Relaxed crystal structures

KVMoO6 (Pnma), relaxed in r2SCAN:
{"group": "Pnma", "cell": {"a": 10.399, "b": 3.682, "c": 13.416}, "sites": [["K", "4c", 0.112, 0.25, 0.1399], ["V", "4c", 0.0168, 0.25, 0.6083], ["Mo", "4c", 0.238, 0.25, 0.4238], ["O", "4c", 0.0262, 0.25, 0.4257], ["O", "4c", 0.1751, 0.25, 0.5905], ["O", "4c", 0.2667, 0.25, 0.2992], ["O", "4c", 0.3143, 0.25, 0.9376], ["O", "4c", 0.3886, 0.25, 0.4769], ["O", "4c", 0.4926, 0.25, 0.7733]]}

KVMoO6 (Pnma), relaxed in HSE06:
{"group": "Pnma", "cell": {"a": 10.472, "b": 3.682, "c": 13.607}, "sites": [["K", "4c", 0.1114, 0.25, 0.1411], ["V", "4c", 0.0158, 0.25, 0.608], ["Mo", "4c", 0.234, 0.25, 0.4244], ["O", "4c", 0.0268, 0.25, 0.4249], ["O", "4c", 0.1712, 0.25, 0.5891], ["O", "4c", 0.263, 0.25, 0.3029], ["O", "4c", 0.3169, 0.25, 0.9375], ["O", "4c", 0.3824, 0.25, 0.4768], ["O", "4c", 0.4942, 0.25, 0.7763]]}

KGdMo2O8 (P-1), relaxed in r2SCAN:
{"group": "P-1", "cell": {"a": 5.286, "b": 6.914, "c": 10.677, "alpha": 93.98, "beta": 103, "gamma": 112.46}, "sites": [["K", "2i", 0.19, 0.3055, 0.0567], ["Gd", "2i", 0.3075, 0.1866, 0.4382], ["Mo", "2i", 0.0424, 0.4279, 0.6714], ["Mo", "2i", 0.4249, 0.0618, 0.7832], ["O", "2i", 0.0544, 0.3573, 0.306], ["O", "2i", 0.175, 0.0595, 0.6295], ["O", "2i", 0.2387, 0.4102, 0.8185], ["O", "2i", 0.2544, 1.0018, 0.9042], ["O", "2i", 0.2727, 0.8124, 0.4147], ["O", "2i", 0.2827, 0.4831, 0.5679], ["O", "2i", 0.2882, 0.6945, 0.1579], ["O", "2i", 0.4301, 0.1267, 0.2493]]}

KBaGdMo3O12 (C2), relaxed in r2SCAN:
{"group": "C2", "cell": {"a": 17.483, "b": 12.17, "c": 5.333, "beta": 106.06}, "sites": [["K", "4c", 0.1643, -0.0018, 0.168], ["Ba", "4c", 0.1669, 0.249, 0.6758], ["Gd", "2a", 0, 0.7498, 0], ["Gd", "2b", 0, 0.51, 0.5], ["Mo", "2a", 0, 0.2774, 0], ["Mo", "2b", 0, 0.98, 0.5], ["Mo", "4c", 0.1566, 0.7368, 0.6486], ["Mo", "4c", 0.1558, 0.5154, 0.1503], ["O", "4c", 0.0407, 0.356, 0.7823], ["O", "4c", 0.0401, 0.8977, 0.2883], ["O", "4c", 0.076, 0.6644, 0.4051], ["O", "4c", 0.0759, 0.5871, 0.9071], ["O", "4c", 0.0769, 0.0648, 0.6795], ["O", "4c", 0.0781, 0.1949, 0.178], ["O", "4c", 0.11, 0.4366, 0.3527], ["O", "4c", 0.1107, 0.8135, 0.8499], ["O", "4c", 0.205, 0.4258, 0.9949], ["O", "4c", 0.2074, 0.8246, 0.4931], ["O", "4c", 0.2271, 0.5964, 0.3661], ["O", "4c", 0.2288, 0.6575, 0.8679]]}

NaCeMo2O8 (I-4), relaxed in r2SCAN:
{"group": "I-4", "cell": {"a": 5.311, "c": 11.538}, "sites": [["Na", "2a", 0, 0, 0], ["Ce", "2c", 0, 0.5, 0.25], ["Mo", "2b", 0, 0, 0.5], ["Mo", "2d", 0, 0.5, 0.75], ["O", "8g", 0.1432, 0.2367, 0.4136], ["O", "8g", 0.1499, 0.7401, 0.832]]}

RbGdMo2O8 (Pbcn), relaxed in r2SCAN:
{"group": "Pbcn", "cell": {"a": 5.121, "b": 19.177, "c": 8.102}, "sites": [["Rb", "4c", 0, 0.2275, 0.25], ["Gd", "4c", 0, 0.9949, 0.25], ["Mo", "8d", 0.0221, 0.4019, 0.5124], ["O", "8d", 0.0999, 0.3182, 0.9795], ["O", "8d", 0.2281, 0.4048, 0.3375], ["O", "8d", 0.2383, 0.4107, 0.6839], ["O", "8d", 0.2478, 0.4647, 0.0025]]}

CsGdMo2O8 (Pccm), relaxed in r2SCAN:
{"group": "Pccm", "cell": {"a": 5.07, "b": 9.618, "c": 8.103}, "sites": [["Cs", "2e", 0, 0, 0.25], ["Gd", "2g", 0, 0.5, 0.25], ["Mo", "4q", 0.4784, 0.3044, 0], ["O", "4q", 0.2535, 0.5669, 0], ["O", "4q", 0.3835, 0.8589, 0], ["O", "8r", 0.2636, 0.3128, 0.1732]]}
